Relaxed structures from a DFT study of Cu on Ni's site at the 1/2⟨110⟩ edge dislocation in Ni (Fm-3m)

They can include metastable forms and reference structures, such as a clean host or a free molecule. Learned potentials proposed many of the starting structures, and made any amorphous part.

The defect in the dipole's cell (CuNi743, net moment 477.4 μB), relaxed in RPBE with the first 500 atoms held:
744
Lattice="39.1815 0 0 0.065 24.6281 2.177 0 0 8.7077" pbc="T T T"
Ni 5.108 1.244 0.644
Ni 7.734 1.296 0.631
Ni 10.379 1.299 0.629
Ni 13.014 1.258 0.639
Ni 31.193 6.863 0.636
Ni 33.701 6.915 0.635
Ni 36.202 7.001 0.634
Ni 38.684 7.111 0.64
Ni 26.06 0.731 0.725
Ni 28.665 0.705 0.728
Ni 31.269 0.728 0.726
Ni 23.46 0.802 0.715
Ni 33.866 0.796 0.716
Ni 20.858 0.911 0.698
Ni 36.464 0.9 0.699
Ni 18.248 1.038 0.679
Ni 39.068 1.021 0.682
Ni 2.495 1.144 0.663
Ni 15.633 1.165 0.658
Ni 1.95 7.242 0.672
Ni 16.267 7.271 0.694
Ni 4.35 7.377 0.751
Ni 13.881 7.39 0.792
Ni 6.726 7.414 0.866
Ni 9.112 7.386 0.933
Ni 11.504 7.396 0.901
Ni 17.029 3.124 1.344
Ni 3.725 3.226 1.322
Ni 14.4 3.247 1.309
Ni 6.372 3.305 1.284
Ni 9.052 3.316 1.261
Ni 11.738 3.307 1.273
Ni 24.807 2.797 1.403
Ni 27.382 2.752 1.409
Ni 29.956 2.751 1.409
Ni 32.53 2.794 1.404
Ni 22.227 2.881 1.39
Ni 35.106 2.874 1.392
Ni 19.637 2.994 1.37
Ni 37.691 2.981 1.375
Ni 1.107 3.103 1.352
Ni 32.411 8.943 1.363
Ni 34.887 9.013 1.372
Ni 37.35 9.117 1.386
Ni 0.614 9.246 1.412
Ni 34.765 15.207 1.408
Ni 3.046 9.382 1.454
Ni 15.171 9.404 1.471
Ni 5.475 9.473 1.51
Ni 12.743 9.474 1.529
Ni 37.196 15.342 1.452
Ni 0.458 15.472 1.48
Ni 2.919 15.581 1.495
Ni 5.393 15.655 1.505
Ni 7.874 15.692 1.512
Ni 10.355 15.694 1.513
Ni 12.835 15.663 1.506
Ni 7.901 9.487 1.557
Ni 10.321 9.48 1.565
Ni 7.706 5.32 1.839
Ni 10.4 5.315 1.826
Ni 4.979 5.29 1.928
Ni 13.115 5.297 1.888
Ni 18.449 5.08 2.047
Ni 2.304 5.186 2.016
Ni 15.824 5.208 1.991
Ni 26.131 4.813 2.101
Ni 28.675 4.793 2.104
Ni 31.219 4.811 2.102
Ni 23.583 4.872 2.093
Ni 33.765 4.868 2.095
Ni 21.026 4.964 2.076
Ni 36.318 4.956 2.081
Ni 38.884 5.065 2.058
Ni 33.618 11.035 2.101
Ni 36.073 11.129 2.122
Ni 38.519 11.255 2.146
Ni 6.521 23.87 2.143
Ni 9.123 23.899 2.14
Ni 11.729 23.88 2.143
Ni 1.777 11.389 2.175
Ni 4.22 11.498 2.208
Ni 13.998 11.509 2.219
Ni 6.668 11.551 2.242
Ni 35.863 17.345 2.189
Ni 38.304 17.478 2.225
Ni 1.602 17.592 2.234
Ni 4.101 17.68 2.233
Ni 6.608 17.737 2.232
Ni 11.627 17.743 2.233
Ni 9.118 17.758 2.233
Ni 30.05 23.306 2.238
Ni 32.679 23.351 2.227
Ni 35.293 23.446 2.207
Ni 37.903 23.568 2.189
Ni 1.325 23.69 2.171
Ni 16.931 23.709 2.169
Ni 3.924 23.797 2.155
Ni 14.329 23.814 2.152
Ni 9.111 11.559 2.261
Ni 11.552 11.55 2.251
Ni 1.19 1.083 2.85
Ni 16.941 1.103 2.846
Ni 3.801 1.199 2.83
Ni 14.324 1.217 2.825
Ni 6.419 1.277 2.813
Ni 9.055 1.302 2.806
Ni 11.7 1.285 2.81
Ni 29.938 6.85 2.813
Ni 32.447 6.885 2.813
Ni 34.953 6.954 2.812
Ni 37.446 7.053 2.812
Ni 0.732 7.174 2.829
Ni 17.476 7.196 2.843
Ni 34.812 13.142 2.85
Ni 27.362 0.712 2.904
Ni 29.968 0.711 2.905
Ni 24.76 0.761 2.898
Ni 32.568 0.757 2.899
Ni 35.164 0.845 2.885
Ni 22.16 0.853 2.884
Ni 19.554 0.973 2.865
Ni 37.765 0.959 2.868
Ni 3.156 7.313 2.882
Ni 15.07 7.342 2.914
Ni 37.253 13.266 2.881
Ni 0.512 13.399 2.909
Ni 2.961 13.516 2.931
Ni 5.305 19.762 2.947
Ni 7.85 19.805 2.942
Ni 10.393 19.809 2.942
Ni 12.938 19.773 2.947
Ni 5.539 7.412 2.986
Ni 12.693 7.405 3.028
Ni 5.42 13.593 2.951
Ni 7.882 13.627 2.967
Ni 10.342 13.628 2.97
Ni 12.802 13.6 2.956
Ni 36.792 19.465 3.01
Ni 0.195 19.583 2.977
Ni 2.755 19.685 2.958
Ni 7.917 7.398 3.088
Ni 10.31 7.385 3.107
Ni 34.149 19.347 3.078
Ni 7.709 3.316 3.446
Ni 10.396 3.313 3.439
Ni 38.988 3.041 3.541
Ni 18.335 3.058 3.535
Ni 2.413 3.166 3.515
Ni 15.718 3.189 3.505
Ni 5.044 3.275 3.48
Ni 13.074 3.287 3.467
Ni 33.65 8.973 3.544
Ni 28.669 2.746 3.586
Ni 23.518 2.835 3.574
Ni 26.095 2.769 3.584
Ni 31.243 2.767 3.585
Ni 33.817 2.83 3.576
Ni 20.934 2.935 3.558
Ni 36.397 2.925 3.561
Ni 36.121 9.061 3.555
Ni 38.576 9.179 3.574
Ni 1.832 9.315 3.608
Ni 35.98 15.273 3.609
Ni 38.416 15.409 3.645
Ni 3.975 21.765 3.647
Ni 6.55 21.832 3.638
Ni 11.697 21.841 3.638
Ni 14.274 21.78 3.647
Ni 9.123 21.859 3.636
Ni 4.26 9.437 3.658
Ni 13.957 9.45 3.677
Ni 6.689 9.487 3.714
Ni 9.111 9.482 3.743
Ni 11.531 9.481 3.729
Ni 1.686 15.53 3.666
Ni 4.155 15.623 3.677
Ni 6.633 15.678 3.686
Ni 9.115 15.697 3.69
Ni 11.595 15.683 3.687
Ni 32.739 21.32 3.747
Ni 35.373 21.423 3.711
Ni 37.983 21.548 3.684
Ni 1.394 21.666 3.663
Ni 9.055 5.318 4.001
Ni 11.751 5.312 4.023
Ni 6.346 5.315 4.052
Ni 14.48 5.262 4.12
Ni 19.742 5.019 4.241
Ni 37.598 5.008 4.248
Ni 0.997 5.125 4.218
Ni 17.145 5.144 4.201
Ni 3.63 5.245 4.156
Ni 24.858 4.838 4.275
Ni 27.404 4.798 4.28
Ni 29.947 4.797 4.28
Ni 32.491 4.835 4.277
Ni 22.306 4.915 4.263
Ni 35.04 4.909 4.266
Ni 34.847 11.077 4.288
Ni 37.297 11.19 4.31
Ni 0.557 11.322 4.337
Ni 34.66 17.274 4.329
Ni 2.625 23.747 4.339
Ni 5.222 23.839 4.325
Ni 15.63 23.765 4.337
Ni 7.821 23.89 4.318
Ni 10.426 23.895 4.318
Ni 13.029 23.852 4.323
Ni 2.998 11.449 4.368
Ni 5.444 11.532 4.402
Ni 12.774 11.536 4.413
Ni 7.89 11.559 4.431
Ni 10.331 11.557 4.436
Ni 37.078 17.414 4.389
Ni 0.359 17.538 4.409
Ni 2.849 17.64 4.411
Ni 5.354 17.713 4.409
Ni 12.881 17.723 4.41
Ni 7.863 17.752 4.409
Ni 10.373 17.755 4.41
Ni 31.367 23.322 4.411
Ni 33.986 23.393 4.394
Ni 36.598 23.506 4.375
Ni 18.234 23.647 4.355
Ni 39.206 23.63 4.357
Ni 18.248 1.038 5.032
Ni 39.068 1.021 5.036
Ni 2.495 1.144 5.017
Ni 5.109 1.244 4.998
Ni 15.633 1.165 5.012
Ni 7.734 1.296 4.985
Ni 10.379 1.299 4.983
Ni 13.014 1.258 4.993
Ni 31.193 6.863 4.99
Ni 33.701 6.915 4.989
Ni 36.202 7.001 4.988
Ni 38.684 7.111 4.994
Ni 1.95 7.242 5.026
Ni 16.267 7.271 5.048
Ni 36.033 13.2 5.043
Ni 26.06 0.731 5.079
Ni 28.665 0.706 5.082
Ni 31.269 0.728 5.08
Ni 23.46 0.802 5.069
Ni 33.866 0.796 5.069
Ni 20.858 0.911 5.052
Ni 36.464 0.9 5.053
Ni 4.35 7.376 5.105
Ni 13.881 7.39 5.146
Ni 38.473 13.333 5.073
Ni 1.735 13.461 5.097
Ni 4.189 13.56 5.118
Ni 6.651 13.615 5.137
Ni 9.112 13.63 5.148
Ni 11.572 13.618 5.142
Ni 1.477 19.636 5.143
Ni 4.031 19.727 5.128
Ni 14.212 19.741 5.128
Ni 6.578 19.788 5.12
Ni 9.122 19.812 5.119
Ni 11.665 19.796 5.121
Ni 6.726 7.414 5.22
Ni 35.48 19.403 5.214
Ni 38.089 19.525 5.168
Ni 9.112 7.386 5.287
Ni 11.504 7.395 5.255
Ni 6.372 3.305 5.638
Ni 9.051 3.316 5.615
Ni 11.738 3.307 5.626
Ni 22.227 2.881 5.744
Ni 35.106 2.874 5.746
Ni 19.637 2.994 5.724
Ni 37.691 2.981 5.728
Ni 1.107 3.103 5.706
Ni 17.029 3.124 5.698
Ni 3.725 3.226 5.675
Ni 14.4 3.247 5.663
Ni 32.411 8.943 5.716
Ni 34.887 9.013 5.726
Ni 37.35 9.117 5.739
Ni 24.807 2.797 5.757
Ni 27.382 2.752 5.762
Ni 29.956 2.751 5.763
Ni 32.53 2.794 5.758
Ni 0.614 9.246 5.765
Ni 3.046 9.382 5.808
Ni 15.171 9.404 5.825
Ni 34.765 15.207 5.761
Ni 37.196 15.342 5.806
Ni 0.458 15.472 5.834
Ni 2.919 15.581 5.849
Ni 0.1 21.609 5.85
Ni 2.686 21.719 5.832
Ni 15.564 21.736 5.831
Ni 5.263 21.803 5.819
Ni 12.985 21.815 5.818
Ni 7.837 21.851 5.813
Ni 10.41 21.855 5.814
Ni 5.475 9.473 5.864
Ni 7.901 9.487 5.911
Ni 10.321 9.48 5.919
Ni 12.743 9.474 5.883
Ni 5.393 15.655 5.858
Ni 7.874 15.692 5.866
Ni 10.355 15.694 5.867
Ni 12.835 15.663 5.86
Ni 34.06 21.365 5.905
Ni 36.681 21.485 5.874
Ni 7.706 5.32 6.193
Ni 10.4 5.315 6.18
Ni 13.115 5.297 6.241
Ni 15.824 5.208 6.345
Ni 4.98 5.29 6.282
Ni 23.583 4.872 6.447
Ni 33.765 4.868 6.449
Ni 21.026 4.964 6.43
Ni 36.318 4.956 6.435
Ni 18.449 5.08 6.401
Ni 38.884 5.065 6.412
Ni 2.304 5.186 6.37
Ni 26.131 4.813 6.455
Ni 28.675 4.793 6.458
Ni 31.219 4.811 6.456
Ni 33.618 11.035 6.455
Ni 36.073 11.129 6.476
Ni 38.519 11.255 6.5
Ni 1.777 11.389 6.529
Ni 35.863 17.345 6.543
Ni 37.903 23.568 6.542
Ni 1.325 23.69 6.525
Ni 16.931 23.709 6.523
Ni 3.924 23.797 6.508
Ni 14.329 23.814 6.506
Ni 6.521 23.87 6.497
Ni 9.123 23.899 6.494
Ni 11.729 23.88 6.496
Ni 4.22 11.498 6.562
Ni 13.998 11.509 6.572
Ni 6.668 11.551 6.596
Ni 9.111 11.559 6.614
Ni 11.552 11.55 6.605
Ni 38.304 17.478 6.579
Ni 1.602 17.592 6.588
Ni 4.101 17.68 6.587
Ni 6.608 17.737 6.586
Ni 11.627 17.743 6.587
Ni 9.118 17.758 6.587
Ni 30.05 23.306 6.592
Ni 32.679 23.351 6.581
Ni 35.293 23.446 6.561
Ni 35.164 0.845 7.239
Ni 22.16 0.853 7.238
Ni 19.554 0.973 7.219
Ni 37.765 0.959 7.222
Ni 1.19 1.083 7.204
Ni 16.941 1.103 7.2
Ni 3.801 1.199 7.184
Ni 14.324 1.217 7.179
Ni 6.419 1.277 7.167
Ni 9.056 1.302 7.16
Ni 11.699 1.285 7.164
Ni 29.938 6.85 7.167
Ni 32.447 6.885 7.167
Ni 34.953 6.954 7.166
Ni 37.446 7.053 7.167
Ni 0.732 7.174 7.183
Ni 17.476 7.196 7.197
Ni 3.156 7.313 7.236
Ni 34.812 13.142 7.204
Ni 37.253 13.266 7.235
Ni 27.362 0.712 7.258
Ni 29.968 0.711 7.259
Ni 24.76 0.761 7.252
Ni 32.568 0.757 7.253
Ni 15.07 7.342 7.268
Ni 5.539 7.412 7.34
Ni 0.512 13.399 7.263
Ni 2.961 13.516 7.285
Ni 5.42 13.593 7.305
Ni 7.882 13.627 7.321
Ni 10.342 13.628 7.324
Ni 12.802 13.6 7.31
Ni 0.195 19.583 7.331
Ni 2.755 19.685 7.312
Ni 5.305 19.762 7.3
Ni 7.85 19.805 7.296
Ni 10.393 19.809 7.296
Ni 12.938 19.773 7.301
Ni 7.917 7.398 7.442
Ni 12.694 7.405 7.382
Ni 34.149 19.347 7.432
Ni 36.792 19.465 7.364
Ni 10.31 7.385 7.461
Ni 5.044 3.275 7.834
Ni 7.709 3.316 7.8
Ni 10.396 3.314 7.793
Ni 13.074 3.287 7.821
Ni 28.669 2.746 7.94
Ni 23.518 2.835 7.928
Ni 26.095 2.769 7.938
Ni 31.243 2.767 7.939
Ni 33.817 2.83 7.93
Ni 20.934 2.935 7.912
Ni 36.397 2.925 7.915
Ni 38.988 3.041 7.895
Ni 18.335 3.058 7.889
Ni 2.413 3.167 7.869
Ni 15.718 3.19 7.859
Ni 33.65 8.973 7.898
Ni 36.121 9.061 7.909
Ni 38.576 9.179 7.928
Ni 1.832 9.315 7.962
Ni 4.26 9.437 8.012
Ni 13.957 9.45 8.031
Ni 35.98 15.273 7.963
Ni 38.416 15.409 7.999
Ni 1.686 15.53 8.02
Ni 4.155 15.623 8.031
Ni 6.633 15.678 8.04
Ni 9.115 15.697 8.045
Ni 11.595 15.683 8.042
Ni 37.984 21.548 8.038
Ni 1.394 21.666 8.017
Ni 3.975 21.765 8.001
Ni 6.55 21.832 7.992
Ni 11.697 21.841 7.992
Ni 14.274 21.78 8.001
Ni 9.123 21.859 7.99
Ni 6.689 9.487 8.068
Ni 9.111 9.482 8.098
Ni 11.531 9.481 8.083
Ni 32.739 21.32 8.101
Ni 35.373 21.423 8.065
Ni 6.346 5.315 8.406
Ni 9.054 5.318 8.355
Ni 11.751 5.312 8.377
Ni 3.63 5.245 8.51
Ni 14.48 5.262 8.474
Ni 24.858 4.838 8.629
Ni 27.404 4.798 8.634
Ni 29.947 4.797 8.635
Ni 32.491 4.835 8.631
Ni 22.306 4.915 8.617
Ni 35.04 4.909 8.62
Ni 19.742 5.019 8.595
Ni 37.598 5.008 8.602
Ni 0.997 5.125 8.572
Ni 17.145 5.144 8.556
Ni 34.847 11.077 8.642
Ni 37.297 11.19 8.664
Ni 0.557 11.322 8.691
Ni 2.998 11.449 8.722
Ni 34.66 17.274 8.683
Ni 37.078 17.414 8.743
Ni 33.986 23.393 8.749
Ni 36.598 23.506 8.729
Ni 18.234 23.647 8.709
Ni 39.206 23.63 8.711
Ni 2.625 23.747 8.694
Ni 5.222 23.839 8.679
Ni 15.63 23.765 8.691
Ni 7.821 23.89 8.672
Ni 10.426 23.895 8.672
Ni 13.029 23.852 8.677
Ni 5.444 11.532 8.757
Ni 12.774 11.536 8.767
Ni 7.89 11.559 8.785
Ni 10.331 11.557 8.79
Ni 0.359 17.538 8.763
Ni 2.85 17.64 8.765
Ni 5.354 17.713 8.763
Ni 12.881 17.723 8.764
Ni 7.863 17.752 8.763
Ni 10.373 17.755 8.764
Ni 31.367 23.322 8.765
Ni 36.033 13.2 9.397
Ni 38.473 13.333 9.427
Ni 1.735 13.461 9.452
Ni 4.189 13.56 9.472
Ni 6.651 13.615 9.491
Ni 9.112 13.63 9.502
Ni 11.572 13.618 9.496
Ni 38.089 19.525 9.522
Ni 1.477 19.636 9.497
Ni 4.031 19.727 9.482
Ni 14.212 19.741 9.482
Ni 6.578 19.788 9.475
Ni 9.121 19.812 9.473
Ni 11.665 19.796 9.475
Ni 35.48 19.403 9.569
Ni 36.681 21.485 10.228
Ni 0.1 21.609 10.204
Ni 2.686 21.719 10.186
Ni 15.564 21.736 10.185
Ni 5.263 21.803 10.173
Ni 12.985 21.815 10.173
Ni 7.837 21.851 10.168
Ni 10.41 21.855 10.168
Ni 34.06 21.365 10.259
Ni 28.683 6.847 0.636
Ni 23.667 6.919 0.636
Ni 26.174 6.865 0.636
Ni 21.171 7.009 0.637
Ni 18.698 7.128 0.649
Ni 24.97 8.946 1.364
Ni 27.449 8.913 1.356
Ni 29.93 8.911 1.356
Ni 22.497 9.018 1.376
Ni 20.04 9.131 1.393
Ni 17.599 9.268 1.424
Ni 25.072 15.134 1.358
Ni 32.336 15.127 1.351
Ni 22.633 15.216 1.416
Ni 20.208 15.355 1.452
Ni 17.766 15.489 1.48
Ni 15.307 15.595 1.495
Ni 28.704 17.221 1.933
Ni 26.314 17.207 1.978
Ni 31.092 17.195 1.988
Ni 23.775 11.038 2.106
Ni 26.234 10.991 2.083
Ni 28.695 10.974 2.074
Ni 31.156 10.986 2.083
Ni 21.322 11.14 2.126
Ni 23.937 17.222 2.088
Ni 33.468 17.216 2.102
Ni 18.879 11.272 2.151
Ni 16.441 11.41 2.183
Ni 21.544 17.355 2.182
Ni 19.108 17.494 2.223
Ni 16.631 17.608 2.233
Ni 14.133 17.693 2.233
Ni 27.405 23.309 2.239
Ni 24.772 23.356 2.227
Ni 22.153 23.455 2.208
Ni 19.539 23.583 2.188
Ni 24.92 6.888 2.813
Ni 27.428 6.851 2.813
Ni 22.417 6.96 2.813
Ni 19.93 7.065 2.817
Ni 27.478 13.049 2.787
Ni 29.919 13.045 2.788
Ni 25.034 13.073 2.817
Ni 32.365 13.067 2.815
Ni 22.588 13.15 2.853
Ni 20.148 13.278 2.882
Ni 17.709 13.417 2.911
Ni 15.26 13.531 2.934
Ni 20.64 19.478 3.016
Ni 18.05 19.6 2.979
Ni 15.488 19.701 2.958
Ni 23.295 19.355 3.088
Ni 26.025 19.296 3.19
Ni 28.723 19.288 3.222
Ni 31.426 19.288 3.182
Ni 26.209 8.925 3.536
Ni 28.69 8.908 3.532
Ni 31.171 8.922 3.536
Ni 23.733 8.979 3.546
Ni 26.284 15.125 3.499
Ni 28.703 15.123 3.478
Ni 31.123 15.117 3.502
Ni 21.266 9.072 3.56
Ni 18.817 9.197 3.583
Ni 16.385 9.34 3.622
Ni 23.853 15.164 3.553
Ni 33.551 15.156 3.557
Ni 21.422 15.282 3.606
Ni 18.989 15.425 3.644
Ni 16.539 15.546 3.665
Ni 14.072 15.634 3.678
Ni 24.708 21.326 3.75
Ni 22.067 21.431 3.714
Ni 19.452 21.563 3.685
Ni 16.857 21.684 3.663
Ni 27.383 21.293 3.781
Ni 30.069 21.288 3.779
Ni 27.506 17.218 4.121
Ni 29.9 17.211 4.126
Ni 25.124 17.203 4.207
Ni 32.28 17.19 4.22
Ni 25.005 11.01 4.271
Ni 27.466 10.978 4.253
Ni 29.926 10.976 4.253
Ni 32.387 11.005 4.268
Ni 22.547 11.085 4.293
Ni 20.099 11.203 4.314
Ni 17.66 11.343 4.344
Ni 22.745 17.28 4.317
Ni 15.22 11.467 4.377
Ni 20.333 17.426 4.386
Ni 17.873 17.554 4.407
Ni 15.384 17.655 4.41
Ni 26.085 23.326 4.411
Ni 28.728 23.303 4.417
Ni 23.462 23.4 4.395
Ni 20.846 23.517 4.374
Ni 28.683 6.846 4.99
Ni 23.667 6.919 4.989
Ni 26.174 6.865 4.99
Ni 21.171 7.009 4.99
Ni 18.698 7.127 5.003
Ni 28.699 13.045 4.961
Ni 23.811 13.106 5.012
Ni 26.259 13.056 4.976
Ni 31.142 13.051 4.976
Ni 33.589 13.097 5.01
Ni 21.367 13.209 5.044
Ni 18.929 13.349 5.074
Ni 16.486 13.479 5.1
Ni 14.032 13.571 5.122
Ni 16.767 19.654 5.144
Ni 21.959 19.412 5.223
Ni 19.341 19.54 5.171
Ni 24.658 19.319 5.318
Ni 32.792 19.306 5.309
Ni 27.377 19.29 5.393
Ni 30.069 19.285 5.389
Ni 24.97 8.945 5.718
Ni 27.449 8.913 5.71
Ni 29.93 8.911 5.71
Ni 22.498 9.018 5.729
Ni 20.04 9.131 5.747
Ni 25.073 15.136 5.69
Ni 27.494 15.123 5.658
Ni 29.913 15.119 5.661
Ni 32.336 15.127 5.705
Ni 22.635 15.216 5.747
Ni 17.599 9.268 5.777
Ni 20.209 15.353 5.803
Ni 17.766 15.489 5.832
Ni 15.307 15.595 5.849
Ni 26.042 21.303 5.945
Ni 31.408 21.295 5.942
Ni 23.383 21.373 5.908
Ni 20.758 21.496 5.875
Ni 18.153 21.626 5.85
Ni 28.726 21.289 5.962
Ni 26.312 17.203 6.334
Ni 28.704 17.22 6.288
Ni 31.092 17.194 6.342
Ni 26.236 10.986 6.436
Ni 28.696 10.974 6.428
Ni 31.156 10.986 6.437
Ni 23.938 17.237 6.436
Ni 23.775 11.038 6.457
Ni 21.32 11.135 6.479
Ni 18.878 11.272 6.505
Ni 16.441 11.41 6.537
Ni 33.468 17.216 6.456
Ni 21.548 17.349 6.538
Ni 19.539 23.582 6.541
Ni 19.109 17.493 6.577
Ni 16.632 17.608 6.587
Ni 14.134 17.693 6.587
Ni 27.405 23.309 6.592
Ni 24.772 23.356 6.581
Ni 22.154 23.455 6.561
Ni 27.48 13.048 7.141
Ni 29.921 13.045 7.142
Ni 24.92 6.887 7.167
Ni 27.428 6.851 7.166
Ni 22.417 6.96 7.166
Ni 19.93 7.065 7.171
Ni 22.583 13.135 7.201
Ni 25.04 13.061 7.164
Ni 32.365 13.067 7.169
Ni 20.148 13.279 7.236
Ni 17.708 13.417 7.265
Ni 15.26 13.531 7.288
Ni 18.051 19.599 7.332
Ni 15.488 19.701 7.312
Ni 23.299 19.359 7.445
Ni 20.642 19.476 7.369
Ni 26.024 19.298 7.542
Ni 31.426 19.288 7.536
Ni 28.723 19.288 7.575
Ni 28.704 15.123 7.832
Ni 26.21 8.924 7.89
Ni 28.69 8.908 7.886
Ni 31.171 8.922 7.89
Ni 23.733 8.977 7.9
Ni 21.266 9.069 7.914
Ni 18.817 9.197 7.937
Ni 26.292 15.124 7.851
Ni 31.122 15.117 7.855
Cu 23.851 15.162 7.907
Ni 33.551 15.156 7.911
Ni 16.385 9.34 7.976
Ni 21.412 15.285 7.963
Ni 18.987 15.425 7.998
Ni 16.54 15.546 8.019
Ni 14.072 15.634 8.032
Ni 19.453 21.562 8.038
Ni 16.857 21.684 8.016
Ni 24.708 21.328 8.104
Ni 27.383 21.293 8.135
Ni 30.069 21.289 8.133
Ni 22.067 21.433 8.067
Ni 27.508 17.218 8.475
Ni 29.901 17.212 8.48
Ni 25.004 11.008 8.624
Ni 27.464 10.979 8.607
Ni 29.925 10.976 8.607
Ni 32.387 11.005 8.622
Ni 22.547 11.081 8.646
Ni 25.127 17.217 8.562
Ni 32.28 17.189 8.574
Ni 20.1 11.204 8.669
Ni 17.66 11.343 8.698
Ni 15.22 11.467 8.731
Ni 22.744 17.294 8.678
Ni 20.331 17.427 8.74
Ni 23.462 23.4 8.749
Ni 20.846 23.518 8.728
Ni 17.872 17.555 8.761
Ni 15.384 17.655 8.764
Ni 26.086 23.326 8.765
Ni 28.728 23.303 8.77
Ni 28.698 13.046 9.315
Ni 26.254 13.059 9.327
Ni 31.141 13.051 9.33
Ni 23.81 13.091 9.372
Ni 33.589 13.097 9.363
Ni 21.37 13.213 9.396
Ni 18.93 13.35 9.428
Ni 16.486 13.479 9.454
Ni 14.032 13.571 9.476
Ni 19.34 19.541 9.525
Ni 16.767 19.654 9.498
Ni 21.955 19.418 9.577
Ni 24.657 19.32 9.678
Ni 27.377 19.291 9.746
Ni 30.069 19.285 9.743
Ni 32.792 19.306 9.662
Ni 27.492 15.125 10.014
Ni 29.912 15.119 10.016
Ni 20.757 21.497 10.229
Ni 18.152 21.626 10.204
Ni 26.043 21.303 10.3
Ni 28.726 21.29 10.316
Ni 31.408 21.296 10.296
Ni 23.383 21.373 10.262
